Relaxed point defects in Zn3Te2Se (Cc)

Each is one defect in a periodic cell, named by the atoms that it adds and removes. Nearby atoms may have rearranged, and its site needn't be the most stable one. Unless it was free, the lattice is the bulk crystal's, which may come from another functional.

One interstitial Co atom (CoSe12Te24Zn36, net moment 1 μB), relaxed in r2SCAN+rVV10 with the lattice free:
73
Lattice="-8.482 6.3086 -6.8503 -8.4823 -6.3077 -6.849 -4.8572 -12.6178 13.7386" pbc="T T T"
Zn -14.363 1.006 -10.242
Se -11.912 0.972 -9.408
Te -12.085 -3.151 -9.322
Te -15.719 -1.069 -9.344
Zn -15.765 -5.339 -6.837
Zn -12.08 0.908 -6.795
Zn -12.124 -3.013 -6.699
Zn -8.343 -1.043 -6.725
Zn -8.5 3.299 -6.736
Te -13.295 -5.217 -5.906
Te -9.636 -3.187 -5.902
Se -13.289 -1.033 -5.858
Te -9.644 1.082 -5.896
Zn -9.7 -7.275 -3.425
Zn -16.978 -7.239 -3.401
Zn -6.06 -0.907 -3.434
Zn -13.186 -5.271 -3.288
Zn -9.727 -3.322 -3.284
Zn -9.55 1.044 -3.275
Zn -6.087 3.03 -3.301
Te -18.128 -9.421 -2.47
Te -10.877 -9.438 -2.484
Te -14.505 -7.385 -2.481
Se -10.869 -5.323 -2.466
Te -14.505 -3.148 -2.47
Te -7.237 -3.041 -2.453
Te -10.86 -1.084 -2.472
Te -3.595 -1.096 -2.494
Se -7.232 1.029 -2.469
Co -5.152 -4.264 -1.373
Zn -14.554 -11.668 0.024
Zn -10.904 -5.358 0.019
Zn -18.192 -9.304 0.147
Zn -10.929 -9.324 0.136
Zn -14.394 -7.346 0.137
Zn -7.109 -7.344 0.133
Zn -3.487 -1.006 0.131
Zn -7.328 -2.97 0.159
Zn -10.781 -1.041 0.15
Te -19.351 -11.535 0.927
Te -15.705 -9.482 0.933
Te -8.443 -9.474 0.943
Te -8.434 -5.223 0.944
Se -1.168 -0.998 0.941
Te -12.093 -11.537 0.958
Se -12.078 -7.31 0.96
Te -12.075 -3.191 0.955
Te -4.846 -3.092 0.964
Se -8.474 -0.963 0.976
Zn -15.74 -13.684 3.406
Zn -12.113 -7.247 3.442
Zn -15.73 -9.591 3.54
Zn -4.848 -7.293 3.459
Zn -11.985 -11.562 3.582
Zn -8.505 -9.593 3.558
Zn -8.342 -5.252 3.568
Zn -12.128 -3.287 3.573
Zn -4.887 -3.326 3.599
Te -13.288 -13.694 4.388
Se -9.665 -11.596 4.395
Te -13.268 -9.41 4.389
Te -9.65 -7.372 4.376
Se -13.294 -5.297 4.389
Se -6.028 -5.332 4.39
Zn -13.345 -17.972 6.87
Zn -9.707 -11.655 6.873
Zn -6.076 -9.353 6.989
Zn -9.557 -7.365 6.997
Se -10.876 -13.61 7.822
Te -7.242 -11.554 7.818
Te -10.872 -9.49 7.821
Se -7.231 -7.337 7.789
Zn -7.137 -11.586 10.44
